Relaxed structures from a DFT study of the Si-terminated fluorite NiSi2(111) / 8 F atoms per nm² / Si-terminated fluorite NiSi2(111) junction

They can include metastable forms and reference structures, such as a clean host or a free molecule. Learned potentials proposed many of the starting structures, and made any amorphous part.

The stack (F5Ni41Si82), relaxed in r2SCAN under constraints:
128
Lattice="6.5966 0 0 -3.2983 9.5214 0 0 0 40" pbc="T T F"
Si 2.199 0 6.5
Si 5.497 1.904 6.5
Si 2.199 3.809 6.5
Si -1.099 5.713 6.5
Si 2.199 7.617 6.5
Ni 0 0 7.277
Ni 3.298 1.904 7.277
Ni 0 3.809 7.277
Ni 3.298 5.713 7.277
Ni 0 7.617 7.277
Si 4.398 0 8.055
Si 1.099 1.904 8.055
Si 4.398 3.809 8.055
Si 1.099 5.713 8.055
Si -2.199 7.617 8.055
Si 0 0 9.61
Si 3.298 1.904 9.61
Si 0 3.809 9.61
Si 3.298 5.713 9.61
Si 0 7.617 9.61
Ni 4.398 0 10.387
Ni 1.099 1.904 10.387
Ni 4.398 3.809 10.387
Ni 1.099 5.713 10.387
Ni -2.199 7.617 10.387
Si 2.199 0 11.165
Si 5.497 1.904 11.165
Si 2.199 3.809 11.165
Si -1.099 5.713 11.165
Si 2.199 7.617 11.165
Si 4.398 0.004 12.737
Si 1.093 1.913 12.73
Si 4.403 3.807 12.742
Si 1.106 5.717 12.741
Si -2.197 7.608 12.736
Ni 2.203 3.816 13.447
Ni 2.186 0.005 13.452
Ni 5.496 1.903 13.479
Ni -1.091 5.7 13.475
Ni 2.21 7.624 13.477
Si -0.002 7.622 14.221
Si 0 0.011 14.299
Si 3.291 1.91 14.255
Si 0.018 3.798 14.296
Si 3.304 5.704 14.28
Si 2.171 0.015 15.853
Si 5.496 1.921 15.924
Si 2.219 3.81 15.899
Si -1.074 5.699 15.939
Si 2.208 7.62 15.905
Ni -0.013 7.638 16.434
Ni 3.267 1.894 16.48
Ni 0.042 3.787 16.538
Ni 3.327 5.715 16.518
Ni 6.582 0.029 16.568
Si 4.36 0.007 17.298
Si 1.114 5.734 17.306
Si -2.195 7.669 17.342
Si 4.418 3.766 17.352
Si 1.131 1.86 17.543
F 4.535 3.412 18.912
F 1.032 6.005 18.879
F 1.029 9.502 18.909
Ni -2.601 9.188 19.07
F -1.498 5.96 19.389
Si -1.602 7.466 19.989
Si 1.272 1.632 20.081
F 2.929 5.044 20.063
Si 3.321 9.156 21.315
Si 3.272 1.545 21.475
Si 0.019 3.37 21.468
Si 3.237 5.256 21.612
Si 0.069 7.259 21.572
Ni -2.249 7.203 22.278
Ni 1.13 9.162 22.297
Ni 4.402 3.4 22.367
Ni 1.054 5.304 22.412
Ni 1.08 1.456 22.457
Si 5.501 1.517 23.048
Si 2.178 3.382 23.032
Si -1.128 5.317 23.007
Si 2.19 7.232 23.001
Si -1.083 9.096 23.003
Si 4.386 3.404 24.615
Si 1.072 5.313 24.644
Si -2.224 7.217 24.573
Si 1.1 9.138 24.577
Si 1.066 1.497 24.677
Ni 5.471 1.507 25.445
Ni 2.183 3.409 25.418
Ni -1.133 5.324 25.416
Ni 2.18 7.226 25.407
Ni -1.105 9.104 25.39
Si 3.276 1.498 26.167
Si -0.025 3.419 26.164
Si 3.273 5.32 26.162
Si -0.014 7.214 26.163
Si 3.285 9.119 26.164
Si 5.476 1.508 27.728
Si 2.178 3.412 27.728
Si -1.121 5.317 27.728
Si 2.178 7.221 27.728
Si -1.121 9.125 27.728
Ni 3.277 1.508 28.505
Ni -0.021 3.412 28.505
Ni 3.277 5.317 28.505
Ni -0.021 7.221 28.505
Ni 3.277 9.125 28.505
Si 1.078 1.508 29.282
Si 4.377 3.412 29.282
Si 1.078 5.317 29.282
Si -2.22 7.221 29.282
Si 1.078 9.125 29.282
Si 3.277 1.508 30.837
Si -0.021 3.412 30.837
Si 3.277 5.317 30.837
Si -0.021 7.221 30.837
Si 3.277 9.125 30.837
Ni 1.078 1.508 31.615
Ni 4.377 3.412 31.615
Ni 1.078 5.317 31.615
Ni -2.22 7.221 31.615
Ni 1.078 9.125 31.615
Si 5.476 1.508 32.392
Si 2.178 3.412 32.392
Si -1.121 5.317 32.392
Si 2.178 7.221 32.392
Si -1.121 9.125 32.392

The stack (F5Ni41Si82), relaxed in r2SCAN under constraints:
128
Lattice="6.5966 0 0 -3.2983 9.5214 0 0 0 40" pbc="T T F"
Si 2.199 0 6.5
Si 5.497 1.904 6.5
Si 2.199 3.809 6.5
Si -1.099 5.713 6.5
Si 2.199 7.617 6.5
Ni 0 0 7.277
Ni 3.298 1.904 7.277
Ni 0 3.809 7.277
Ni 3.298 5.713 7.277
Ni 0 7.617 7.277
Si 4.398 0 8.055
Si 1.099 1.904 8.055
Si 4.398 3.809 8.055
Si 1.099 5.713 8.055
Si -2.199 7.617 8.055
Si 0 0 9.61
Si 3.298 1.904 9.61
Si 0 3.809 9.61
Si 3.298 5.713 9.61
Si 0 7.617 9.61
Ni 4.398 0 10.387
Ni 1.099 1.904 10.387
Ni 4.398 3.809 10.387
Ni 1.099 5.713 10.387
Ni -2.199 7.617 10.387
Si 2.199 0 11.165
Si 5.497 1.904 11.165
Si 2.199 3.809 11.165
Si -1.099 5.713 11.165
Si 2.199 7.617 11.165
Si 4.411 0 12.737
Si 1.105 1.899 12.732
Si 4.397 3.813 12.732
Si 1.099 5.716 12.73
Si -2.187 7.616 12.739
Ni 5.505 1.914 13.473
Ni 2.187 3.809 13.471
Ni -1.094 5.713 13.473
Ni 2.21 7.611 13.456
Ni -1.08 9.518 13.469
Si 3.304 1.911 14.237
Si 3.304 5.707 14.249
Si -3.286 9.515 14.236
Si -0.003 3.818 14.294
Si 0.017 7.61 14.279
Si 2.237 0.005 15.915
Si 5.497 1.92 15.88
Si 2.175 3.824 15.883
Si -1.096 5.728 15.909
Si 2.235 7.605 15.899
Ni 0.035 0.003 16.459
Ni 3.289 1.935 16.466
Ni 3.307 5.688 16.476
Ni 0.045 7.613 16.518
Ni -0.03 3.841 16.558
Si 4.439 0.025 17.271
Si 1.085 1.899 17.324
Si -2.171 7.61 17.293
Si 4.382 3.802 17.449
Si 1.142 5.721 17.447
F 4.513 0.42 18.813
F -2.229 7.292 18.861
Ni 0.429 3.365 18.959
F 2.209 0.435 19.518
Si 1.659 5.072 19.71
Si 3.687 3.517 19.769
F 0.188 7.641 19.834
F 3.146 9.209 19.938
Si 1.87 1.952 19.969
Si 0.079 3.606 21.19
Si 3.42 5.599 21.294
Si 0.053 7.503 21.425
Si -3.221 9.327 21.507
Ni 4.514 3.698 21.981
Ni 1.198 5.541 22.029
Ni 1.144 1.76 22.131
Ni -2.116 7.408 22.213
Ni 1.197 9.311 22.311
Si 5.511 1.755 22.776
Si 2.315 3.617 22.782
Si -0.972 5.522 22.791
Si 2.279 7.419 22.814
Si -1.007 9.405 22.77
Si 4.484 3.628 24.301
Si 1.188 5.52 24.338
Si 1.167 1.747 24.379
Si -2.116 7.433 24.428
Si 1.162 9.386 24.492
Ni 5.575 1.762 25.204
Ni 2.298 3.652 25.167
Ni -0.996 5.517 25.176
Ni 2.259 7.441 25.186
Ni -1.046 9.353 25.203
Si 3.369 1.744 25.935
Si 0.1 3.637 25.947
Si 3.396 5.541 25.934
Si 0.069 7.441 25.94
Si -3.233 9.36 25.936
Si 5.587 1.731 27.501
Si 2.288 3.635 27.501
Si -1.01 5.54 27.501
Si 2.288 7.444 27.501
Si -1.01 9.348 27.501
Ni 3.388 1.731 28.278
Ni 0.089 3.635 28.278
Ni 3.388 5.54 28.278
Ni 0.089 7.444 28.278
Ni -3.209 9.348 28.278
Si 1.189 1.731 29.056
Si 4.487 3.635 29.056
Si 1.189 5.54 29.056
Si -2.11 7.444 29.056
Si 1.189 9.348 29.056
Si 3.388 1.731 30.61
Si 0.089 3.635 30.61
Si 3.388 5.54 30.61
Si 0.089 7.444 30.61
Si -3.209 9.348 30.61
Ni 1.189 1.731 31.388
Ni 4.487 3.635 31.388
Ni 1.189 5.54 31.388
Ni -2.11 7.444 31.388
Ni 1.189 9.348 31.388
Si 5.587 1.731 32.165
Si 2.288 3.635 32.165
Si -1.01 5.54 32.165
Si 2.288 7.444 32.165
Si -1.01 9.348 32.165

The stack (F5Ni41Si82), relaxed in r2SCAN under constraints:
128
Lattice="6.5966 0 0 -3.2983 9.5214 0 0 0 40" pbc="T T F"
Si 2.199 0 6.5
Si 5.497 1.904 6.5
Si 2.199 3.809 6.5
Si -1.099 5.713 6.5
Si 2.199 7.617 6.5
Ni 0 0 7.277
Ni 3.298 1.904 7.277
Ni 0 3.809 7.277
Ni 3.298 5.713 7.277
Ni 0 7.617 7.277
Si 4.398 0 8.055
Si 1.099 1.904 8.055
Si 4.398 3.809 8.055
Si 1.099 5.713 8.055
Si -2.199 7.617 8.055
Si 0 0 9.61
Si 3.298 1.904 9.61
Si 0 3.809 9.61
Si 3.298 5.713 9.61
Si 0 7.617 9.61
Ni 4.398 0 10.387
Ni 1.099 1.904 10.387
Ni 4.398 3.809 10.387
Ni 1.099 5.713 10.387
Ni -2.199 7.617 10.387
Si 2.199 0 11.165
Si 5.497 1.904 11.165
Si 2.199 3.809 11.165
Si -1.099 5.713 11.165
Si 2.199 7.617 11.165
Si 4.403 0.002 12.742
Si 1.096 1.903 12.73
Si 4.385 3.808 12.729
Si 1.096 5.723 12.729
Si -2.197 7.622 12.736
Ni 2.204 0.006 13.476
Ni 5.496 1.908 13.47
Ni 2.179 3.815 13.474
Ni -1.108 5.711 13.458
Ni 2.211 7.62 13.479
Si 0.001 7.612 14.24
Si 0.005 0.011 14.287
Si 3.3 1.917 14.269
Si -0.018 3.813 14.27
Si 3.302 5.706 14.284
Si 5.485 1.914 15.898
Si 2.148 3.822 15.857
Si -1.126 5.719 15.873
Si 2.244 7.635 15.918
Si -1.069 9.515 15.91
Ni 0.036 0.041 16.533
Ni 3.285 1.939 16.512
Ni -0.094 3.823 16.534
Ni 3.289 5.7 16.54
Ni 0.032 7.577 16.462
Si -2.164 7.614 17.335
Si 1.101 9.516 17.263
Si 1.132 1.949 17.429
Si 1.117 5.734 17.4
Si 4.328 3.815 17.514
Si 0.503 3.891 18.801
F 0.886 9.448 18.83
F -2.013 7.478 18.925
F 6.239 0.878 19.802
F 2.097 0.365 19.997
Si 4.318 3.495 19.979
F 2.102 7.535 19.991
Ni -0.174 3.987 20.913
Si 5.547 1.704 21.009
Si 2.185 3.962 21.391
Si 2.152 0.229 21.583
Si -1.16 6.002 21.552
Si 2.152 7.805 21.569
Ni 4.357 0.216 22.376
Ni 1.012 2.157 22.37
Ni 4.324 4.117 22.37
Ni 1.039 5.864 22.379
Ni -2.244 7.837 22.387
Si -0.049 0.236 22.999
Si 3.241 2.139 22.997
Si 3.219 5.95 23.032
Si -0.031 7.823 23.009
Si -0.092 4.007 23.211
Si 4.329 0.214 24.623
Si 1.025 2.125 24.62
Si 4.313 4.011 24.626
Si 1.018 5.902 24.631
Si -2.267 7.824 24.631
Ni -0.061 0.215 25.433
Ni 3.212 2.118 25.438
Ni 3.213 5.915 25.437
Ni -0.062 7.815 25.436
Ni -0.094 4.017 25.497
Si 2.131 0.204 26.179
Si 5.411 2.099 26.19
Si 2.116 4.016 26.201
Si -1.187 5.933 26.197
Si 2.129 7.835 26.18
Si 6.502 0.213 27.757
Si 3.203 2.117 27.757
Si -0.095 4.021 27.757
Si 3.203 5.925 27.757
Si -0.095 7.83 27.757
Ni 2.104 0.213 28.534
Ni 5.402 2.117 28.534
Ni 2.104 4.021 28.534
Ni -1.194 5.925 28.534
Ni 2.104 7.83 28.534
Si 4.303 0.213 29.312
Si 1.005 2.117 29.312
Si 4.303 4.021 29.312
Si 1.005 5.925 29.312
Si -2.294 7.83 29.312
Si 2.104 0.213 30.866
Si 5.402 2.117 30.866
Si 2.104 4.021 30.866
Si -1.194 5.925 30.866
Si 2.104 7.83 30.866
Ni 4.303 0.213 31.644
Ni 1.005 2.117 31.644
Ni 4.303 4.021 31.644
Ni 1.005 5.925 31.644
Ni -2.294 7.83 31.644
Si 6.502 0.213 32.421
Si 3.203 2.117 32.421
Si -0.095 4.021 32.421
Si 3.203 5.925 32.421
Si -0.095 7.83 32.421

The stack (F5Ni41Si82), relaxed in r2SCAN under constraints:
128
Lattice="6.5966 0 0 -3.2983 9.5214 0 0 0 40" pbc="T T F"
Si 2.199 0 6.5
Si 5.497 1.904 6.5
Si 2.199 3.809 6.5
Si -1.099 5.713 6.5
Si 2.199 7.617 6.5
Ni 0 0 7.277
Ni 3.298 1.904 7.277
Ni 0 3.809 7.277
Ni 3.298 5.713 7.277
Ni 0 7.617 7.277
Si 4.398 0 8.055
Si 1.099 1.904 8.055
Si 4.398 3.809 8.055
Si 1.099 5.713 8.055
Si -2.199 7.617 8.055
Si 0 0 9.61
Si 3.298 1.904 9.61
Si 0 3.809 9.61
Si 3.298 5.713 9.61
Si 0 7.617 9.61
Ni 4.398 0 10.387
Ni 1.099 1.904 10.387
Ni 4.398 3.809 10.387
Ni 1.099 5.713 10.387
Ni -2.199 7.617 10.387
Si 2.199 0 11.165
Si 5.497 1.904 11.165
Si 2.199 3.809 11.165
Si -1.099 5.713 11.165
Si 2.199 7.617 11.165
Si 4.408 0 12.739
Si 1.102 1.902 12.731
Si 4.396 3.811 12.724
Si 1.102 5.718 12.729
Si -2.187 7.618 12.74
Ni 2.213 0.005 13.475
Ni 5.496 1.913 13.47
Ni 2.2 3.813 13.467
Ni -1.097 5.705 13.486
Ni 2.213 7.612 13.472
Si 0.002 0.007 14.267
Si 3.303 1.917 14.283
Si 0.005 3.807 14.272
Si 3.304 5.709 14.29
Si 0.007 7.615 14.271
Si 2.195 3.827 15.847
Si 2.224 0.005 15.906
Si 5.474 1.924 15.889
Si -1.106 5.704 15.911
Si 2.222 7.635 15.907
Ni 0.009 0.038 16.5
Ni 3.289 1.943 16.535
Ni -0.004 3.799 16.535
Ni 3.287 5.706 16.547
Ni 0.017 7.603 16.507
Si 4.395 0.015 17.329
Si 1.104 1.919 17.344
Si -2.192 7.633 17.306
Si 1.1 5.732 17.409
Si 4.364 3.827 17.526
F 4.271 0.106 18.928
Si 0.403 3.868 18.878
F -2.252 7.562 18.904
F 0.376 0.663 19.662
Ni 4.823 4.246 19.763
Si 2.613 3.311 19.867
F 0.013 7.12 19.945
F 2.488 8.202 20.481
Si 3.283 9.506 21.066
Si 3.05 1.437 21.368
Si -0.352 3.348 21.372
Si 3.093 5.182 21.385
Si -0.293 7.173 21.516
Ni 1.882 3.344 22.236
Ni -1.388 5.241 22.242
Ni -1.378 9.1 22.244
Ni 5.244 1.432 22.255
Ni 1.934 7.065 22.266
Si 0.801 5.228 22.877
Si -2.463 7.192 22.932
Si 0.855 9.05 22.937
Si 0.847 1.477 22.992
Si 4.097 3.325 22.96
Si 5.235 1.456 24.522
Si 1.927 3.368 24.517
Si -1.364 5.273 24.5
Si 1.96 7.194 24.496
Si -1.352 9.081 24.504
Ni 0.842 1.465 25.346
Ni 4.123 3.371 25.322
Ni 0.836 5.287 25.29
Ni -2.448 7.175 25.332
Ni 0.84 9.073 25.337
Si 3.036 1.456 26.081
Si -0.27 3.376 26.069
Si 3.031 5.277 26.078
Si -0.259 7.173 26.081
Si 3.04 9.077 26.074
Si 0.827 1.458 27.64
Si 4.125 3.362 27.64
Si 0.827 5.266 27.64
Si -2.471 7.17 27.64
Si 0.827 9.075 27.64
Ni 3.026 1.458 28.417
Ni -0.272 3.362 28.417
Ni 3.026 5.266 28.417
Ni -0.272 7.17 28.417
Ni 3.026 9.075 28.417
Si 5.225 1.458 29.195
Si 1.927 3.362 29.195
Si -1.372 5.266 29.195
Si 1.927 7.17 29.195
Si -1.372 9.075 29.195
Si 3.026 1.458 30.75
Si -0.272 3.362 30.75
Si 3.026 5.266 30.75
Si -0.272 7.17 30.75
Si 3.026 9.075 30.75
Ni 5.225 1.458 31.527
Ni 1.927 3.362 31.527
Ni -1.372 5.266 31.527
Ni 1.927 7.17 31.527
Ni -1.372 9.075 31.527
Si 0.827 1.458 32.304
Si 4.125 3.362 32.304
Si 0.827 5.266 32.304
Si -2.471 7.17 32.304
Si 0.827 9.075 32.304

The stack (F5Ni41Si82), relaxed in r2SCAN under constraints:
128
Lattice="6.5966 0 0 -3.2983 9.5214 0 0 0 40" pbc="T T F"
Si 2.199 0 6.5
Si 5.497 1.904 6.5
Si 2.199 3.809 6.5
Si -1.099 5.713 6.5
Si 2.199 7.617 6.5
Ni 0 0 7.277
Ni 3.298 1.904 7.277
Ni 0 3.809 7.277
Ni 3.298 5.713 7.277
Ni 0 7.617 7.277
Si 4.398 0 8.055
Si 1.099 1.904 8.055
Si 4.398 3.809 8.055
Si 1.099 5.713 8.055
Si -2.199 7.617 8.055
Si 0 0 9.61
Si 3.298 1.904 9.61
Si 0 3.809 9.61
Si 3.298 5.713 9.61
Si 0 7.617 9.61
Ni 4.398 0 10.387
Ni 1.099 1.904 10.387
Ni 4.398 3.809 10.387
Ni 1.099 5.713 10.387
Ni -2.199 7.617 10.387
Si 2.199 0 11.165
Si 5.497 1.904 11.165
Si 2.199 3.809 11.165
Si -1.099 5.713 11.165
Si 2.199 7.617 11.165
Si 1.094 1.89 12.736
Si 4.406 3.809 12.722
Si 1.095 5.724 12.722
Si -2.185 7.62 12.741
Si 1.111 9.51 12.745
Ni 2.199 3.813 13.411
Ni 2.219 0.001 13.486
Ni 5.487 1.907 13.492
Ni -1.096 5.707 13.482
Ni 2.217 7.598 13.48
Si 3.292 1.91 14.3
Si 0.004 3.806 14.268
Si 3.317 5.705 14.302
Si 0.013 7.612 14.296
Si -3.288 9.519 14.26
Si 2.209 3.814 15.671
Si 5.48 1.924 15.94
Si -1.075 5.688 15.919
Si 2.223 7.594 15.917
Si 2.196 0.012 15.957
Ni 6.586 0.001 16.483
Ni 0.039 3.8 16.506
Ni 0.028 7.6 16.539
Ni 3.276 1.923 16.557
Ni 3.332 5.692 16.569
Si 4.403 0 17.334
Si -2.172 7.638 17.338
Si 1.102 5.745 17.395
Si 4.44 3.813 17.52
Si 0.914 1.857 17.596
Ni 2.179 3.782 17.904
F 4.443 0.158 18.94
F -2.134 7.893 18.922
F 5.15 3.766 18.983
Si 0.489 1.615 20.042
Si 2.401 3.049 20.032
F 3.801 5.738 20.039
F 0.615 7.311 20.002
Si 3.798 1.766 21.499
Si 0.557 3.736 21.504
Si -2.659 9.331 21.532
Si 3.886 5.66 21.633
Si 0.6 7.486 21.597
Ni -0.563 1.819 22.241
Ni 2.743 3.746 22.367
Ni -0.513 5.565 22.419
Ni -0.502 9.4 22.432
Ni 2.8 7.542 22.454
Si 4.938 3.678 23.035
Si 1.703 9.431 23.035
Si 1.652 1.795 23.059
Si 1.68 5.644 23.062
Si -1.583 7.492 23.051
Si -0.534 1.794 24.581
Si 2.772 3.701 24.64
Si -0.519 5.584 24.659
Si 2.78 7.51 24.682
Si -0.51 9.405 24.669
Ni 1.66 1.798 25.424
Ni 4.966 3.677 25.438
Ni 1.682 5.6 25.462
Ni -1.609 7.493 25.461
Ni 1.69 9.426 25.454
Si 3.866 1.791 26.198
Si 0.568 3.696 26.2
Si 3.88 5.591 26.195
Si 0.589 7.511 26.192
Si -2.714 9.407 26.198
Si 1.673 1.787 27.761
Si 4.971 3.692 27.761
Si 1.673 5.596 27.761
Si -1.626 7.5 27.761
Si 1.673 9.404 27.761
Ni 3.871 1.787 28.538
Ni 0.573 3.692 28.538
Ni 3.871 5.596 28.538
Ni 0.573 7.5 28.538
Ni -2.725 9.404 28.538
Si -0.526 1.787 29.316
Si 2.772 3.692 29.316
Si -0.526 5.596 29.316
Si 2.772 7.5 29.316
Si -0.526 9.404 29.316
Si 3.871 1.787 30.87
Si 0.573 3.692 30.87
Si 3.871 5.596 30.87
Si 0.573 7.5 30.87
Si -2.725 9.404 30.87
Ni -0.526 1.787 31.648
Ni 2.772 3.692 31.648
Ni -0.526 5.596 31.648
Ni 2.772 7.5 31.648
Ni -0.526 9.404 31.648
Si 1.673 1.787 32.425
Si 4.971 3.692 32.425
Si 1.673 5.596 32.425
Si -1.626 7.5 32.425
Si 1.673 9.404 32.425

The stack (F5Ni42Si84), relaxed in r2SCAN under constraints:
131
Lattice="6.5966 0 0 -3.2983 9.5214 0 0 0 40" pbc="T T F"
Si 2.199 0 6.5
Si 5.497 1.904 6.5
Si 2.199 3.809 6.5
Si -1.099 5.713 6.5
Si 2.199 7.617 6.5
Ni 0 0 7.277
Ni 3.298 1.904 7.277
Ni 0 3.809 7.277
Ni 3.298 5.713 7.277
Ni 0 7.617 7.277
Si 4.398 0 8.055
Si 1.099 1.904 8.055
Si 4.398 3.809 8.055
Si 1.099 5.713 8.055
Si -2.199 7.617 8.055
Si 0 0 9.61
Si 3.298 1.904 9.61
Si 0 3.809 9.61
Si 3.298 5.713 9.61
Si 0 7.617 9.61
Ni 4.398 0 10.387
Ni 1.099 1.904 10.387
Ni 4.398 3.809 10.387
Ni 1.099 5.713 10.387
Ni -2.199 7.617 10.387
Si 2.199 0 11.165
Si 5.497 1.904 11.165
Si 2.199 3.809 11.165
Si -1.099 5.713 11.165
Si 2.199 7.617 11.165
Si 1.107 1.898 12.721
Si 4.39 3.811 12.711
Si 1.11 5.716 12.729
Si -2.181 7.617 12.738
Si 1.1 9.516 12.733
Ni 5.49 1.913 13.434
Ni 2.21 0.009 13.513
Ni 2.201 3.8 13.484
Ni -1.097 5.694 13.483
Ni 2.222 7.616 13.483
Si -0.002 0.015 14.3
Si 3.301 1.913 14.344
Si 0.009 3.802 14.298
Si 3.298 5.698 14.295
Si 0.015 7.603 14.265
Si 5.502 1.928 15.709
Si 2.237 0.006 15.929
Si 2.171 3.809 15.873
Si -1.124 5.715 15.875
Si 2.191 7.658 15.893
Ni 0.009 7.579 16.495
Ni 6.582 0.029 16.555
Ni 3.3 1.927 16.643
Ni -0.035 3.869 16.572
Ni 3.271 5.734 16.551
Si -2.184 7.624 17.284
Si 4.289 3.902 17.489
Si 1.15 5.752 17.47
Si 1.106 9.49 17.479
Si 1.281 1.498 17.803
Ni 5.611 2.019 17.964
Si 0.315 3.831 18.86
F -2.205 7.446 18.884
F 0.755 9.045 18.978
Ni 3.104 5.169 19.082
F 1.71 0.719 19.16
Si 4.915 2.138 20.137
Si 5.01 4.561 20.137
Si 2.317 3.398 20.159
F -0.01 7.034 20.181
F 2.983 8.977 20.2
Si 3.011 5.42 21.533
Si 3.082 1.447 21.636
Si -0.181 3.349 21.767
Si -0.158 7.218 21.763
Si 3.125 9.05 21.782
Ni -1.327 5.266 22.416
Ni 5.301 1.478 22.462
Ni 1.999 3.407 22.454
Ni -1.265 9.12 22.539
Ni 2.022 7.175 22.61
Si 0.91 1.474 23.232
Si 4.178 3.38 23.237
Si 0.891 5.303 23.218
Si -2.366 7.189 23.183
Si 0.932 9.089 23.202
Si 5.302 1.483 24.778
Si 2.002 3.388 24.776
Si -1.304 5.279 24.752
Si 2.023 7.183 24.84
Si -1.269 9.101 24.796
Ni 0.904 1.489 25.581
Ni 4.198 3.382 25.575
Ni 0.889 5.275 25.577
Ni -2.361 7.188 25.581
Ni 0.93 9.105 25.59
Si 3.106 5.293 26.344
Si -0.176 7.196 26.348
Si 3.126 9.094 26.344
Si 3.107 1.476 26.351
Si -0.201 3.382 26.357
Si 0.914 1.48 27.905
Si 4.212 3.384 27.905
Si 0.914 5.288 27.905
Si -2.384 7.193 27.905
Si 0.914 9.097 27.905
Ni 3.113 1.48 28.682
Ni -0.186 3.384 28.682
Ni 3.113 5.288 28.682
Ni -0.186 7.193 28.682
Ni 3.113 9.097 28.682
Si 5.312 1.48 29.46
Si 2.013 3.384 29.46
Si -1.285 5.288 29.46
Si 2.013 7.193 29.46
Si -1.285 9.097 29.46
Si 3.113 1.48 31.015
Si -0.186 3.384 31.015
Si 3.113 5.288 31.015
Si -0.186 7.193 31.015
Si 3.113 9.097 31.015
Ni 5.312 1.48 31.792
Ni 2.013 3.384 31.792
Ni -1.285 5.288 31.792
Ni 2.013 7.193 31.792
Ni -1.285 9.097 31.792
Si 0.914 1.48 32.569
Si 4.212 3.384 32.569
Si 0.914 5.288 32.569
Si -2.384 7.193 32.569
Si 0.914 9.097 32.569

The stack (F5Ni40Si80), relaxed in r2SCAN under constraints:
125
Lattice="6.5966 0 0 -3.2983 9.5214 0 0 0 40" pbc="T T F"
Si 2.199 0 6.5
Si 5.497 1.904 6.5
Si 2.199 3.809 6.5
Si -1.099 5.713 6.5
Si 2.199 7.617 6.5
Ni 0 0 7.277
Ni 3.298 1.904 7.277
Ni 0 3.809 7.277
Ni 3.298 5.713 7.277
Ni 0 7.617 7.277
Si 4.398 0 8.055
Si 1.099 1.904 8.055
Si 4.398 3.809 8.055
Si 1.099 5.713 8.055
Si -2.199 7.617 8.055
Si 0 0 9.61
Si 3.298 1.904 9.61
Si 0 3.809 9.61
Si 3.298 5.713 9.61
Si 0 7.617 9.61
Ni 4.398 0 10.387
Ni 1.099 1.904 10.387
Ni 4.398 3.809 10.387
Ni 1.099 5.713 10.387
Ni -2.199 7.617 10.387
Si 2.199 0 11.165
Si 5.497 1.904 11.165
Si 2.199 3.809 11.165
Si -1.099 5.713 11.165
Si 2.199 7.617 11.165
Si 4.405 0.003 12.724
Si 1.102 1.907 12.722
Si 4.399 3.812 12.719
Si 1.101 5.715 12.719
Si -2.196 7.62 12.722
Ni 2.205 0.002 13.484
Ni 5.5 1.911 13.49
Ni 2.201 3.813 13.488
Ni -1.098 5.713 13.488
Ni 2.202 7.615 13.49
Si 0.004 0.002 14.279
Si 3.302 1.906 14.281
Si 0.004 3.812 14.292
Si 3.302 5.715 14.292
Si 0.004 7.62 14.281
Si 2.21 0.007 15.876
Si 5.505 1.911 15.883
Si 2.198 3.818 15.862
Si -1.1 5.717 15.862
Si 2.207 7.625 15.883
Ni 0.009 0.007 16.541
Ni 3.301 1.917 16.546
Ni 0.003 7.617 16.545
Ni 0.005 3.818 16.579
Ni 3.304 5.716 16.579
Si 4.407 0.005 17.347
Si 1.11 1.896 17.292
Si 4.395 3.803 17.281
Si 1.097 5.728 17.281
Si -2.188 7.635 17.292
F 4.399 0.004 18.953
F 1.131 1.924 20.414
F 4.445 3.835 20.419
F 1.146 5.681 20.419
F -2.166 7.59 20.414
Si 1.145 1.908 22.027
Si 4.429 3.814 22.032
Si 1.132 5.703 22.031
Si -2.153 7.608 22.027
Si 1.137 9.519 22.092
Ni 5.532 1.897 22.885
Ni 2.241 3.8 22.922
Ni -1.057 5.714 22.923
Ni 2.233 7.617 22.884
Ni -1.06 9.518 22.879
Si 3.336 1.9 23.523
Si 0.037 3.803 23.466
Si 3.335 5.711 23.467
Si 0.038 7.614 23.522
Si -3.257 9.517 23.51
Si 5.537 1.903 25.13
Si 2.243 3.801 25.149
Si -1.055 5.717 25.15
Si 2.239 7.616 25.129
Si -1.063 9.52 25.125
Ni -3.255 9.519 25.948
Ni 3.342 1.893 25.959
Ni 0.041 3.804 25.953
Ni 3.339 5.713 25.953
Ni 0.043 7.625 25.959
Si 1.142 1.901 26.677
Si 4.438 3.805 26.67
Si 1.14 5.712 26.67
Si -2.156 7.616 26.677
Si 1.147 9.519 26.687
Si 3.345 1.902 28.253
Si 0.047 3.807 28.253
Si 3.345 5.711 28.253
Si 0.047 7.615 28.253
Si -3.251 9.519 28.253
Ni 1.146 1.902 29.031
Ni 4.445 3.807 29.031
Ni 1.146 5.711 29.031
Ni -2.152 7.615 29.031
Ni 1.146 9.519 29.031
Si 5.544 1.902 29.808
Si 2.246 3.807 29.808
Si -1.052 5.711 29.808
Si 2.246 7.615 29.808
Si -1.052 9.519 29.808
Si 1.146 1.902 31.363
Si 4.445 3.807 31.363
Si 1.146 5.711 31.363
Si -2.152 7.615 31.363
Si 1.146 9.519 31.363
Ni 5.544 1.902 32.14
Ni 2.246 3.807 32.14
Ni -1.052 5.711 32.14
Ni 2.246 7.615 32.14
Ni -1.052 9.519 32.14
Si 3.345 1.902 32.918
Si 0.047 3.807 32.918
Si 3.345 5.711 32.918
Si 0.047 7.615 32.918
Si -3.251 9.519 32.918
